Relaxed structures from a DFT study of gaseous AlBr2I; name: dibromoiodoaluminium

They can include metastable forms and fragments. An ion may have rearranged or come apart. Learned potentials proposed many of the starting structures.

The neutral form of AlBr2I (1 Al, 2 Br and 1 I atoms, singlet), relaxed in ωB97X-D3(BJ):
4
pbc="F F F"
Al 0.011 0.018 -0.039
Br 0.603 -1.334 -1.7
Br -0.014 2.214 -0.378
I -0.6 -0.897 2.116

The cation of AlBr2I (1 Al, 2 Br and 1 I atoms, charge +1, doublet), relaxed in ωB97X-D3(BJ):
4
pbc="F F F"
Al 0.102 -0.121 -0.309
Br 0.613 -1.484 -1.906
Br -0.014 2.054 0.177
I -0.701 -0.45 2.038

The anion of AlBr2I (1 Al, 2 Br and 1 I atoms, charge -1, doublet), relaxed in ωB97X-D3(BJ):
4
pbc="F F F"
Al -0.624 0.006 -0.233
Br 0.703 -1.349 -1.625
Br 0.251 2.187 -0.32
I -0.33 -0.844 2.179
